Relaxed structures: amorphous SiO2/HfO2 with an oxide layer of 50% Be and 50% Li

Each slab has the added oxide between SiO2 below and HfO2 above. Learned potentials melted, quenched and relaxed it. DFT then relaxed only its middle, for up to 12 steps.

A slab (Be4Hf24Li4O102Si24), relaxed in r2SCAN:
158
Lattice="10.5 0 0 0 10.5 0 0 0 27" pbc="T T F"
O 1.267 0.123 5.071
O 2.345 2.781 5.243
O 0.49 7.967 5.176
O 6.557 0.323 5.266
O 9.202 10.196 5.312
O 3.813 0.568 5.383
O 9.549 5.747 5.564
Si 0.176 9.542 5.643
Si 2.338 1.19 5.701
O 1.743 5.409 5.729
O 5.148 8.707 5.672
O 7.135 4.186 5.889
Si 5.132 10.328 5.928
O 4.388 4.452 5.956
Si 0.481 6.482 5.962
O 7.004 6.656 5.985
Si 2.765 4.144 6.098
Si 7.849 10.387 6.197
Si 8.097 5.47 6.265
Si 6.256 7.944 6.603
Si 5.749 4.013 6.78
O 7.51 8.94 6.867
O 1.971 1.234 7.284
O 5.652 2.505 7.334
O 0.181 9.492 7.258
O 7.8 0.941 7.458
O 0.517 6.892 7.535
O 5.297 0.058 7.554
O 2.685 3.723 7.669
O 2.929 8.824 7.673
O 8.501 5.274 7.84
O 5.387 7.601 7.934
Si 6.307 1.23 8.105
O 5.978 4.854 8.17
Si 0.326 8.301 8.326
Si 2.272 2.344 8.414
Si 4.033 8.258 8.592
Si 7.382 5.187 8.98
O 9.31 8.243 9.069
Li 4.206 5.129 9.269
O 3.408 1.767 9.434
O 3.467 6.867 9.44
O 1.113 2.942 9.475
O 6.584 1.142 9.647
O 1.224 8.257 9.7
O 7.368 6.529 9.821
O 4.604 9.187 9.871
O 7.619 3.96 9.995
O 1.224 5.619 10.099
Si 2.063 7.008 10.265
Si 8.338 7.78 10.272
Si 1.533 4.112 10.556
O 3.166 3.966 10.685
O 7.167 8.86 10.675
Si 3.626 2.389 10.944
Si 5.64 9.143 11.082
Si 6.319 1.499 11.164
O 5.196 2.626 11.201
Si 7.73 3.825 11.597
O 9.132 7.425 11.609
O 2.454 7.183 11.835
O 5.832 0.12 11.879
O 7.574 2.212 11.873
O 3.038 1.56 12.149
O 1.103 3.885 12.088
O 9.15 4.337 12.141
O 4.942 8.256 12.267
O 6.615 4.702 12.379
Si 3.384 8.132 12.784
O 2.612 9.538 12.91
Si 10.308 3.547 12.987
Be 9.002 7.001 13.019
Be 3.329 0.405 13.106
O 10.04 2.007 13.098
Li 0.676 9.16 13.447
Be 9.204 0.924 13.663
Li 6.17 0.141 13.816
Si 6.879 5.107 13.94
O 7.752 6.511 13.915
O 10.117 7.384 14.095
O 3.451 7.403 14.235
O 4.341 0.401 14.351
O 7.81 0.989 14.4
O 10.012 10.304 14.414
O 7.805 3.854 14.547
O 10.487 4.26 14.462
Li 1.017 5.918 14.51
O 5.471 4.998 14.751
Be 7.333 2.377 14.981
Hf 9.029 7.45 15.717
O 5.932 2.489 15.804
O 2.661 5.489 16.032
O 7.758 9.134 15.997
Hf 9.158 0.205 16.094
Hf 9.275 4.2 16.111
O 2.546 9.361 16.116
Hf 4.042 0.353 16.243
Hf 4.42 4.087 16.2
Hf 3.628 7.474 16.165
O 3.164 2.304 16.267
O 7.947 5.768 16.264
O 8.517 2.262 16.374
O 10.392 6.086 16.547
O 5.008 8.888 16.63
O 10.128 8.818 16.854
O 4.95 6.186 17.022
O 0.395 0.764 17.166
O 0.369 3.708 17.336
O 5.542 0.621 17.63
Hf 6.826 2.251 17.644
Hf 1.47 5.508 17.637
Hf 1.712 2.245 17.684
Hf 6.67 9.325 17.688
Hf 1.322 9.425 17.661
O 5.521 3.878 17.848
Hf 6.697 5.656 17.795
O 2.332 7.462 17.964
O 8.004 0.391 18.134
O 2.735 0.454 18.201
O 2.763 4 18.235
O 8.032 4.027 18.18
O 7.581 7.509 18.21
O 1.498 2.228 19.83
O 6.745 2.234 19.835
O 1.49 5.732 19.834
O 6.742 5.728 19.82
O 1.492 9.223 19.836
O 6.745 9.224 19.829
O 4.023 2.226 20.029
O 9.271 2.231 20.023
O 4.016 5.728 20.022
O 9.269 5.731 20.033
O 4.02 9.226 20.023
O 9.27 9.232 20.036
Hf 2.907 0.476 20.315
Hf 8.158 0.48 20.319
Hf 2.906 3.977 20.313
Hf 8.155 3.981 20.314
Hf 2.902 7.477 20.317
Hf 8.157 7.479 20.314
Hf 0.242 2.23 21.412
Hf 5.491 2.228 21.418
Hf 0.24 5.729 21.421
Hf 5.492 5.727 21.405
Hf 0.243 9.229 21.423
Hf 5.491 9.225 21.411
O 1.536 0.479 21.785
O 4.344 0.475 21.842
O 6.784 0.477 21.787
O 9.596 0.486 21.847
O 1.535 3.981 21.785
O 4.344 3.979 21.839
O 6.785 3.984 21.786
O 9.593 3.978 21.843
O 1.534 7.48 21.795
O 4.344 7.477 21.838
O 6.784 7.474 21.782
O 9.592 7.48 21.848

A slab (Be4Hf24Li4O102Si24), relaxed in r2SCAN:
158
Lattice="10.5 0 0 0 10.5 0 0 0 28" pbc="T T F"
O 7.506 3.908 5.303
O 5.923 6.235 5.493
O 10.264 2.8 5.581
Si 8.931 3.667 6.09
O 4.933 3.802 6.137
Si 6.281 4.722 6.065
O 3.517 6.931 6.122
O 5.306 8.948 6.135
O 1.143 0.468 6.211
O 2.437 2.69 6.218
O 4.754 1.205 6.429
O 9.44 5.187 6.4
Si 5.055 7.336 6.359
Si 0.943 2.064 6.496
O 1.452 8.335 6.617
Si 3.985 2.627 6.766
O 1.377 5.684 6.942
Si 2.263 7.018 7.125
Si 4.836 10.209 7.094
Si 1.723 9.815 7.196
O 8.547 2.899 7.472
O 3.308 9.922 7.521
Li 6.957 1.911 7.643
O 6.855 5.044 7.554
Si 10.419 5.594 7.621
O 5.298 7.05 7.946
O 0.447 2.175 8.066
O 3.798 2.827 8.37
O 10.167 6.987 8.397
O 5.816 10.239 8.399
Si 6.586 6.3 8.538
O 7.691 7.498 8.603
O 1.031 9.946 8.618
Si 9.658 3 8.651
O 2.628 7.058 8.706
O 10.247 4.505 8.803
O 6.484 2.12 9.279
Si 9.06 7.53 9.426
Si 5.857 0.77 9.745
O 9.352 9.052 9.819
O 9.132 2.366 9.979
Si 3.577 2.527 9.968
O 6.619 5.607 10.008
Si 0.386 9.52 10.021
O 4.331 1.122 10.339
Si 2.421 7.232 10.32
O 2.023 2.245 10.392
O 9.039 6.479 10.632
O 1.152 8.209 10.583
O 4.017 3.78 10.906
O 6.59 10.445 10.928
O 0.315 0.295 10.973
O 2.264 5.746 10.973
Si 7.759 5.649 11.191
O 3.62 7.931 11.179
Si 8.977 2.744 11.541
Si 1.154 1.54 11.569
O 8.323 4.207 11.679
Si 3.26 4.826 11.919
O 0.032 2.658 12.111
O 8.152 1.639 12.305
Si 7.073 0.431 12.408
O 7.202 6.514 12.385
O 4.332 5.898 12.606
Li 4.02 1.008 12.7
O 2.026 0.923 12.754
Si 3.855 7.498 12.758
O 2.481 4.111 13.126
O 7.792 9.693 13.139
O 5.823 0.998 13.242
O 5.014 8.35 13.435
Li 0.664 3.778 13.64
O 2.44 7.563 13.565
Hf 6.993 7.902 13.698
O 5.16 3.719 14.176
Be 5.193 5.266 14.363
Li 9.216 9.607 14.649
O 3.636 1.53 14.704
Hf 1.839 0.802 14.831
O 0.151 6.64 14.836
Si 1.37 7.677 14.798
O 0.812 9.267 14.798
O 6.364 6.275 14.897
O 1.306 2.631 15.036
O 8.412 7.921 15.017
Hf 5.701 1.881 15.105
Hf 3.183 3.659 15.115
O 3.884 5.666 15.159
O 7.584 2.033 15.628
Be 9.414 6.993 15.785
O 5.8 0.041 16.18
O 1.998 7.61 16.334
Si 6.913 6.284 16.44
O 9.657 0.049 16.475
O 8.44 5.649 16.538
O 4.657 3.053 16.567
O 2.252 0 16.673
O 2.293 4.625 16.773
Hf 3.604 6.296 17.006
O 5.708 5.468 17.146
Hf 0.549 9.256 17.076
O 6.99 7.718 17.238
Hf 8.174 1.224 17.292
O 9.642 7.839 17.319
O 4.351 8.002 17.497
Be 8.278 8.469 17.734
Hf 5.682 9.383 17.695
O 9.175 2.825 17.777
O 1.399 2.225 18.002
Hf 9.142 4.645 18.234
O 6.426 1.886 18.343
Hf 5.524 3.751 18.301
O 7.664 9.803 18.39
Hf 2.458 0.741 18.537
Hf 2.2 3.849 18.59
O 3.913 5.028 18.855
O 0.87 10 18.895
O 4.38 10.426 18.935
O 3.947 2.428 19.043
O 7.358 4.596 19
O 0.498 4.813 19.001
Be 5.189 1.351 19.211
O 2.244 1.023 20.667
O 5.745 1.027 20.667
O 9.245 1.022 20.668
O 2.243 6.271 20.651
O 5.741 6.275 20.651
O 9.247 6.271 20.654
O 9.248 3.741 20.85
O 2.244 3.741 20.852
O 5.746 3.746 20.854
O 2.243 8.996 20.858
O 5.745 9 20.862
O 9.243 8.996 20.858
Hf 0.496 4.858 21.133
Hf 3.994 4.857 21.133
Hf 7.498 4.857 21.131
Hf 0.494 10.11 21.15
Hf 3.994 10.11 21.149
Hf 7.495 10.111 21.152
Hf 2.245 2.273 22.25
Hf 5.746 2.275 22.249
Hf 9.247 2.275 22.249
Hf 2.243 7.517 22.24
Hf 5.744 7.518 22.24
Hf 9.244 7.519 22.242
O 0.498 0.976 22.626
O 3.996 0.976 22.625
O 7.496 0.978 22.626
O 0.497 6.222 22.61
O 3.993 6.22 22.608
O 7.493 6.223 22.604
O 0.495 3.42 22.668
O 3.994 3.418 22.665
O 7.498 3.42 22.664
O 0.492 8.663 22.671
O 3.992 8.662 22.67
O 7.495 8.664 22.673

A slab (Be4Hf24Li4O102Si24), relaxed in r2SCAN:
158
Lattice="10.5 0 0 0 10.5 0 0 0 27" pbc="T T F"
O 0.204 5.249 5.052
O 2.096 7.242 5.185
O 9.776 2.42 5.307
O 10 7.893 5.408
O 7.37 8.236 5.391
O 7.091 1.838 5.453
O 4.869 7.239 5.521
O 8.949 10.359 5.516
Si 0.604 6.722 5.673
Si 8.625 1.405 5.939
Si 10.411 3.842 5.889
Si 3.409 7.758 6.03
Si 8.78 8.806 5.989
O 4.255 3.054 6.057
O 3.461 9.398 6.055
Si 6.324 7.329 6.243
Si 5.748 2.313 6.34
O 7.015 5.874 6.432
O 1.421 3.504 6.472
O 9.135 4.276 6.802
O 5.224 0.851 6.861
O 2.651 1.291 7.048
Si 2.862 2.906 6.979
Si 3.783 0.12 7.086
O 6.499 3.457 7.212
Si 7.624 4.631 7.256
O 0.657 6.54 7.29
O 3.221 7.095 7.508
O 8.755 1.414 7.582
O 8.639 8.682 7.638
O 6.136 8.044 7.707
Si 1.826 6.92 8.332
O 3.176 3.6 8.437
O 3.758 9.966 8.547
Si 7.291 8.768 8.597
O 7.843 4.937 8.82
O 7.026 10.352 8.845
Si 8.207 0.967 9.108
O 1.192 8.086 9.231
O 2.223 5.768 9.365
Si 3.26 4.6 9.683
O 8.057 2.417 9.826
O 7.941 8.187 9.96
Si 8.259 4.047 10.105
O 4.733 5.118 10.113
Si 3.298 10.278 10.111
O 2.359 1.112 10.331
O 8.949 0.109 10.361
O 9.775 4.388 10.498
O 4.679 0.129 10.797
O 2.518 3.829 10.91
Si 1.256 8.094 10.87
O 2.633 9.035 11.024
Si 8.866 9.037 11.035
O 7.135 4.46 11.199
O 10.482 8.995 11.346
Si 5.732 5.208 11.431
Si 2.304 2.271 11.503
O 1.162 6.683 11.619
Li 9.698 1.55 11.796
O 6.031 6.77 11.828
O 0.817 2.536 12.044
Hf 0.565 4.672 12.04
O 6.537 9.479 11.966
Si 5.489 0.212 12.184
O 6.067 1.674 12.375
O 8.431 8.096 12.359
O 4.939 4.416 12.605
Si 6.808 7.992 12.596
O 3.406 2.124 12.657
Be 4.976 2.615 12.935
O 9.481 4.214 13.091
O 9.364 0.371 13.253
Li 3.025 9.147 13.295
Be 0.007 9.776 13.542
O 4.613 10.202 13.473
O 1.941 4.923 13.745
O 1.498 10.074 13.84
Li 2.88 0.928 14.174
O 6.388 7.944 14.156
Hf 3.828 4.526 14.381
O 4.947 2.824 14.537
Si 8.632 0.939 14.572
O 8.161 2.522 14.645
Si 9.077 4.365 14.646
O 10.195 8.673 14.611
O 9.899 5.99 14.747
Be 9.388 7.436 14.907
O 7.18 0.287 14.991
O 7.588 4.863 15.111
Hf 5.498 9.526 15.233
O 4.555 6.045 15.413
O 3.496 9.056 15.459
O 10.219 3.774 15.678
O 9.689 0.752 15.817
Hf 1.083 5.366 15.756
Hf 1.273 9.342 15.782
Hf 6.448 2.343 15.896
O 1.761 7.283 16.045
O 8.292 7.468 16.024
Li 0.67 2.126 16.11
O 2.713 4.047 16.055
Hf 6.563 6.263 16.115
O 2.054 0.75 16.201
O 5.107 0.743 16.453
O 5.547 8.113 16.723
O 5.608 3.915 16.86
Hf 3.591 7.602 17.034
O 10.308 9.243 17.44
Hf 3.436 0.551 17.558
O 7.577 1.92 17.567
O 0.652 5.268 17.737
Hf 9.183 0.72 17.763
Hf 3.87 4.084 17.754
O 0.131 2.318 17.948
Hf 8.798 7.89 17.886
O 2.649 9.203 17.933
Be 0.003 3.872 18.037
O 7.153 6.106 17.965
O 3.439 5.945 18.082
O 7.769 9.479 18.08
O 3.152 2.323 18.279
O 5.092 0.552 19.598
O 10.344 0.553 19.597
O 5.092 4.053 19.6
O 10.343 4.051 19.594
O 5.093 7.551 19.596
O 10.342 7.558 19.596
O 7.621 0.55 19.797
O 2.371 0.556 19.791
O 7.619 4.049 19.793
O 2.371 4.055 19.793
O 2.37 7.557 19.788
O 7.62 7.553 19.795
Hf 1.257 2.305 20.079
Hf 6.505 2.299 20.083
Hf 1.256 5.807 20.077
Hf 6.506 5.801 20.082
Hf 1.254 9.307 20.078
Hf 6.506 9.302 20.082
Hf 3.84 0.553 21.183
Hf 9.094 0.551 21.185
Hf 3.842 4.054 21.184
Hf 9.093 4.051 21.18
Hf 3.84 7.555 21.18
Hf 9.093 7.554 21.183
O 10.389 5.806 21.55
O 2.695 2.306 21.608
O 5.137 2.302 21.556
O 7.946 2.302 21.61
O 10.388 2.305 21.553
O 2.696 5.807 21.604
O 5.139 5.806 21.556
O 7.948 5.801 21.605
O 2.69 9.306 21.607
O 5.131 9.302 21.55
O 7.941 9.303 21.615
O 10.384 9.307 21.552

A slab (Be4Hf24Li4O102Si24), relaxed in r2SCAN:
158
Lattice="10.5 0 0 0 10.5 0 0 0 28" pbc="T T F"
O 7.592 0.254 5.505
O 5.003 0.852 5.495
O 8.409 8.034 5.51
O 10.147 10.115 5.731
O 2.281 0.068 5.781
O 4.732 4.597 5.945
O 7.334 5.437 5.882
Si 8.635 9.6 6.032
O 6.743 2.852 6.05
Si 6.46 1.243 6.165
O 3.147 2.494 6.248
O 2.041 4.934 6.218
Si 3.574 0.929 6.293
O 9.927 5.965 6.315
Si 8.407 6.592 6.34
Si 6.264 4.363 6.5
Si 3.355 4.049 6.633
Si 0.918 10.482 6.679
Si 0.693 5.272 7.086
O 0.814 1.424 7.402
O 8.428 9.501 7.642
O 3.861 0.274 7.769
O 6.341 0.931 7.758
O 0.218 3.897 7.751
O 7.872 6.981 7.833
O 5.873 8.886 7.948
O 0.94 9.397 7.883
O 6.105 4.55 8.132
O 3.555 4.084 8.259
O 1.153 6.205 8.314
Si 7.405 8.448 8.337
Si 5.293 10.36 8.41
Si 0.314 2.493 8.492
O 9.287 2.164 8.885
Si 4.897 4.13 9.172
Si 0.505 9.273 9.469
O 9.68 10.157 9.643
Li 2.732 0.785 9.777
O 1.365 2.561 9.756
Si 1.41 6.579 9.854
O 7.526 8.486 9.944
O 5.071 0.003 10.006
O 5.214 2.814 10.01
O 0.205 7.745 9.996
Si 9.03 1.043 10.111
O 4.668 5.397 10.164
O 2.669 7.423 10.326
O 1.716 9.868 10.375
O 7.457 0.956 10.476
O 1.415 5.119 10.644
Si 1.672 3.581 11.057
Si 6.142 0.373 11.212
Be 2.171 8.61 11.185
O 9.843 1.297 11.459
O 3.174 3.084 11.519
Si 7.315 8.15 11.533
Si 4.793 2.944 11.597
O 6.429 6.786 11.563
Si 5.155 5.828 11.657
O 6.45 9.518 12.05
O 5.394 1.52 12.147
O 0.762 3.222 12.314
O 5.415 4.29 12.259
O 8.546 7.993 12.501
O 4.12 6.682 12.558
O 2.055 8.495 12.725
Si 10.343 1.971 12.825
O 8.787 5.362 12.943
O 8.985 2.617 13.441
Be 9.075 6.829 13.363
Si 3.37 7.833 13.427
O 0.739 1.026 13.786
Si 8.586 4.133 13.93
O 4.027 9.203 13.969
O 7.081 4.059 14.546
O 1.434 4.939 14.619
Li 5.694 9.638 14.587
O 4.006 4.532 14.65
Hf 2.127 10.159 14.731
O 9.804 7.038 14.769
O 2.986 7.071 14.815
Li 1.663 2.78 15.029
O 3.22 1.146 15.13
Be 0.095 5.62 15.12
O 9.589 4.364 15.178
Si 2.811 5.49 15.155
Hf 5.529 3.744 15.595
O 0.61 9.935 16.175
O 5.883 2.017 16.418
O 5.701 9.805 16.44
O 3.026 9.52 16.617
O 0.488 2.434 16.665
Hf 9.406 7.563 16.735
O 8.486 9.424 16.74
O 8.452 2.355 16.841
O 2.971 5.533 16.798
O 0.242 5.843 16.762
O 8.154 5.923 16.835
Hf 4.29 0.72 16.961
Hf 9.701 0.697 17.037
O 3.444 2.817 17.067
Li 4.077 7.933 17.128
Hf 9.502 4.12 17.191
O 5.465 4.635 17.4
Be 3.797 4.304 17.579
O 5.707 7.642 18.014
O 0.39 7.878 18.094
Hf 6.818 9.395 18.079
Hf 6.978 2.19 18.246
Hf 1.685 9.454 18.167
Hf 1.743 2.512 18.264
Hf 1.595 6.034 18.296
Hf 6.827 6.067 18.314
O 0.45 0.643 18.538
O 2.968 0.706 18.632
O 5.677 0.66 18.576
O 0.444 4.167 18.6
O 8.231 0.643 18.672
O 7.985 4.117 18.706
O 2.84 7.692 18.705
O 8.169 7.678 18.696
O 2.943 4.331 18.86
O 1.755 2.442 20.375
O 7.004 2.445 20.386
O 1.752 5.946 20.379
O 6.999 5.948 20.392
O 1.75 9.437 20.375
O 6.998 9.441 20.388
O 4.284 2.441 20.576
O 9.531 2.443 20.58
O 4.282 5.941 20.573
O 9.528 5.943 20.58
O 4.279 9.439 20.581
O 9.527 9.439 20.584
Hf 3.17 0.69 20.858
Hf 8.418 0.691 20.87
Hf 3.168 4.191 20.858
Hf 8.416 4.192 20.872
Hf 3.165 7.689 20.861
Hf 8.412 7.691 20.874
Hf 0.508 2.439 21.963
Hf 5.753 2.44 21.97
Hf 0.503 5.94 21.966
Hf 5.748 5.94 21.973
Hf 0.507 9.437 21.965
Hf 5.752 9.439 21.973
O 1.801 0.687 22.329
O 7.048 0.693 22.341
O 1.802 4.186 22.332
O 7.048 4.188 22.347
O 1.801 7.693 22.339
O 4.606 0.692 22.392
O 9.861 0.691 22.392
O 4.605 4.193 22.389
O 9.861 4.193 22.394
O 4.605 7.687 22.392
O 7.048 7.695 22.352
O 9.859 7.688 22.396

A slab (Be4Hf24Li4O102Si24), relaxed in r2SCAN:
158
Lattice="10.5 0 0 0 10.5 0 0 0 28" pbc="T T F"
O 1.678 7.81 5.38
O 2.26 10.498 5.613
O 1.025 2.388 5.822
O 9.948 6.637 5.845
O 1.518 5.007 5.878
O 4.038 8.484 6.032
Si 2.509 8.99 6.138
O 7.526 5.428 6.151
Si 1.042 6.544 6.161
Si 2.102 1.363 6.488
O 3.497 2.172 6.478
O 5.216 6.1 6.513
O 5.687 0.768 6.638
O 5.747 3.474 6.552
Si 0.705 3.779 6.597
O 9.637 4.157 6.571
Si 9.001 5.64 6.699
Si 6.244 4.941 6.998
Si 4.938 7.596 7.04
Si 4.978 2.168 7.092
O 6.199 8.6 7.312
O 8.635 8.764 7.383
O 2.074 9.091 7.69
O 1.365 6.654 7.76
Si 6.011 10.142 7.779
O 1.629 1.094 8.036
O 0.963 3.523 8.199
O 8.922 6.267 8.191
O 7.383 0.137 8.447
O 4.189 7.248 8.408
O 9.574 1.588 8.496
O 6.573 4.87 8.605
Si 8.958 7.894 8.592
O 4.911 2.234 8.735
Si 1.471 7.997 8.686
Si 0.591 2.062 8.84
O 4.709 10.22 8.805
O 10.448 8.305 9.113
Li 0.638 5.3 9.231
Si 8.236 1.189 9.315
O 7.603 2.658 9.616
Si 4.599 1.004 9.786
Si 6.967 4.093 9.948
Si 3.893 7.316 10.005
O 2.338 7.792 10.032
O 8.275 7.569 10.13
O 0.849 2.213 10.394
O 3.185 1.008 10.574
O 3.967 5.822 10.563
O 8.35 0.484 10.789
O 8.077 4.917 10.838
O 5.731 0.95 10.933
O 5.701 3.884 10.91
O 0.002 6.004 10.876
Si 8.905 6.351 10.989
O 4.77 8.267 10.99
O 3.079 3.51 11.09
Si 2.242 2.15 11.234
Si 4.305 4.514 11.439
Si 7.029 0.441 11.738
Si 5.52 8.361 12.429
O 6.674 9.51 12.393
O 8.939 6.686 12.611
O 1.668 1.869 12.703
Li 8.428 3.384 12.654
O 6.246 6.986 12.826
O 7.364 1.478 12.935
Hf 0.696 6.269 12.902
O 4.436 4.777 12.993
O 1.232 4.435 13.097
O 2.415 7.23 13.259
Be 7.654 6.813 13.446
O 4.462 8.852 13.642
Si 0.995 2.962 13.746
O 9.882 2.9 13.989
O 6.936 3.709 14.038
Si 6.748 2.126 14.307
Si 3.408 7.795 14.408
Hf 5.524 5.176 14.602
O 5.297 1.527 14.656
O 0.159 6.531 14.747
O 7.467 6.355 14.88
O 1.823 2.609 15.064
O 4.419 6.768 15.134
Li 5.099 10.166 15.152
Be 9.044 3.092 15.26
O 7.92 1.882 15.469
O 4.278 3.993 15.604
O 2.497 8.364 15.672
Hf 3.613 2.214 15.815
O 9.154 4.18 16.384
Hf 1.171 6.887 16.396
O 3.716 0.194 16.518
Hf 8.09 5.975 16.698
O 9.504 9.714 16.738
O 6.296 5.015 16.752
O 2.476 5.574 16.937
O 6.341 10.377 16.928
Li 4.341 6.268 17.074
Hf 8.304 0.75 17.188
O 9.878 6.721 17.358
Be 4.984 0.685 17.513
O 5.054 2.259 17.531
O 10.161 1.824 17.571
O 2.316 2.374 17.577
O 7.633 7.662 17.842
Be 1.119 1.378 17.88
O 4.458 7.991 17.893
Hf 2.896 9.354 17.891
O 1.211 8.176 17.994
O 7.806 2.401 18.341
Hf 9.555 3.598 18.323
Hf 6.191 3.717 18.286
Hf 2.667 4.151 18.293
Hf 9.633 8.55 18.262
Hf 6.155 8.905 18.343
O 1.342 0.097 18.679
O 8.01 4.95 18.74
O 0.819 4.636 18.808
O 4.511 4.859 18.807
O 4.569 10.371 18.829
O 8.06 10.06 18.852
O 2.747 3.771 20.435
O 6.249 3.771 20.436
O 9.749 3.772 20.438
O 2.748 9.021 20.424
O 6.246 9.023 20.424
O 9.749 9.026 20.422
O 2.748 1.047 20.618
O 6.248 1.047 20.622
O 9.748 1.052 20.62
O 2.748 6.295 20.629
O 6.249 6.295 20.628
O 9.749 6.298 20.618
Hf 0.997 5.18 20.919
Hf 4.498 5.181 20.92
Hf 7.999 5.18 20.92
Hf 0.997 10.432 20.906
Hf 4.497 10.431 20.904
Hf 7.998 10.434 20.905
Hf 2.748 2.513 22.014
Hf 6.248 2.513 22.016
Hf 9.748 2.514 22.018
Hf 2.748 7.769 22.011
Hf 6.249 7.77 22.01
Hf 9.749 7.768 22.005
O 0.998 1.364 22.437
O 4.496 1.364 22.434
O 7.998 1.364 22.438
O 0.999 3.807 22.391
O 4.497 3.806 22.389
O 7.997 3.806 22.392
O 0.993 6.619 22.44
O 4.499 6.62 22.443
O 8.002 6.62 22.44
O 0.997 9.059 22.377
O 4.496 9.06 22.378
O 7.995 9.059 22.374

A slab (Be4Hf24Li4O102Si24), relaxed in r2SCAN:
158
Lattice="10.5 0 0 0 10.5 0 0 0 28" pbc="T T F"
O 0.426 2.668 5.399
O 3.056 2.138 5.521
O 5.72 2.302 5.463
O 8.345 2.953 5.551
O 6.562 4.777 6.029
Si 6.883 3.196 6.159
Si 4.426 1.811 6.312
Si 9.728 3.36 6.259
Si 1.737 2.535 6.354
O 10.031 4.957 6.384
O 4.343 6.039 6.354
O 3.531 8.483 6.432
O 1.696 6.511 6.532
O 4.562 0.267 6.688
Si 3.181 6.99 6.934
O 1.871 3.975 7.123
Si 5.746 5.693 7.078
Si 0.891 5.282 7.224
O 1.403 1.349 7.43
O 6.633 6.939 7.566
Si 4.098 9.515 7.555
O 4.299 2.592 7.735
O 6.863 2.815 7.753
O 9.836 2.84 7.813
O 9.449 0.381 8.288
Si 0.095 1.511 8.386
O 5.412 4.876 8.439
O 5.341 8.984 8.444
Si 5.512 3.273 8.554
O 3.284 7.019 8.568
O 7.892 8.933 8.616
O 2.936 9.624 8.706
O 0.522 5.616 8.763
Si 6.588 8.017 8.77
O 10.376 8.357 8.828
Si 9.252 9.506 9.159
Li 3.306 1.576 9.536
Si 0.333 7.014 9.598
O 0.372 1.946 9.913
Si 3.166 8.122 9.926
O 5.534 2.606 10.018
O 6.584 7.344 10.222
O 2.677 3.248 10.33
O 1.647 7.474 10.496
O 9.687 6.497 10.601
O 9.092 9.88 10.711
Li 3.086 5.114 10.768
O 4.111 6.909 10.819
Si 1.266 2.885 10.945
O 5.812 4.923 11.066
O 3.488 9.268 11.161
Si 5.638 6.535 11.275
Si 5.874 3.358 11.435
O 0.541 4.309 11.371
Li 9.005 1.528 11.611
Si 10.035 5.49 11.831
O 7.339 2.872 11.94
O 1.316 1.756 12.114
Si 9.352 9.499 12.331
O 8.63 5.011 12.436
O 0.403 9.129 12.411
O 4.747 2.969 12.522
Be 1.044 7.802 12.474
O 6.043 6.768 12.799
Si 3.567 9.215 12.8
O 8.388 8.341 12.935
O 8.998 0.358 13.045
O 3.199 5.154 13.042
O 0.026 6.59 12.962
Si 8.289 3.568 13.121
O 2.578 7.821 13.142
O 9.607 2.73 13.206
O 2.879 0.053 13.406
Si 1.918 1.355 13.536
Be 8.988 7.096 13.541
O 4.959 9.052 13.582
Si 3.857 3.725 13.666
Be 9.637 1.372 14.079
O 2.695 2.669 14.058
Si 2.975 6.467 14.059
O 7.486 3.659 14.485
Hf 6.211 7.706 14.545
O 0.739 1.026 14.647
O 8.136 6.773 14.747
O 4.737 4.113 14.913
O 4.322 6.758 14.905
O 1.769 6.199 15.082
O 8.675 1.481 15.317
Be 7.383 2.359 15.302
O 6.409 9.514 16.068
O 6.338 1.603 16.33
O 6.223 6.721 16.418
O 2.916 9.423 16.419
O 3.081 1.37 16.54
Hf 4.756 5.241 16.548
Hf 8.065 5.624 16.458
O 9.916 9.761 16.514
Hf 1.306 0.27 16.564
O 2.814 4.111 16.615
O 9.991 4.6 16.554
Hf 8.031 0.155 16.708
Hf 4.712 0.171 16.848
O 6.567 4.245 16.766
Hf 1.358 5.483 16.877
O 3.378 6.478 17.518
O 0.911 1.851 17.732
O 8.679 6.986 17.672
O 0.997 7.211 17.834
O 8.306 1.784 18.005
Hf 2.958 2.791 18.05
Hf 6.445 2.847 18.137
Hf 9.851 3.171 18.116
Hf 2.839 8.264 18.085
Hf 9.877 8.435 18.101
Li 6.493 8.36 18.168
O 4.765 1.6 18.329
O 4.63 9.39 18.427
O 4.67 4.155 18.453
O 8.165 9.589 18.504
O 1.21 9.665 18.491
O 1.167 4.254 18.6
O 8.198 4.291 18.595
O 2.922 3.105 20.197
O 6.43 3.103 20.201
O 9.92 3.105 20.2
O 2.921 8.357 20.19
O 6.425 8.352 20.192
O 9.919 8.356 20.19
O 2.924 0.383 20.386
O 6.423 0.38 20.381
O 9.919 0.383 20.384
O 2.919 5.629 20.393
O 6.422 5.629 20.393
O 9.918 5.63 20.392
Hf 1.167 4.516 20.683
Hf 4.67 4.517 20.684
Hf 8.17 4.512 20.687
Hf 1.169 9.769 20.67
Hf 4.672 9.766 20.674
Hf 8.171 9.763 20.67
Hf 6.423 1.845 21.779
Hf 9.919 1.848 21.78
Hf 2.922 1.852 21.779
Hf 2.918 7.105 21.777
Hf 6.421 7.102 21.779
Hf 9.918 7.104 21.776
O 1.167 8.396 22.142
O 4.666 8.397 22.148
O 8.17 8.395 22.148
O 1.17 0.701 22.199
O 4.675 0.701 22.202
O 8.169 0.696 22.2
O 1.172 3.142 22.154
O 4.67 3.143 22.154
O 8.171 3.14 22.162
O 1.167 5.955 22.207
O 4.67 5.957 22.206
O 8.168 5.953 22.209
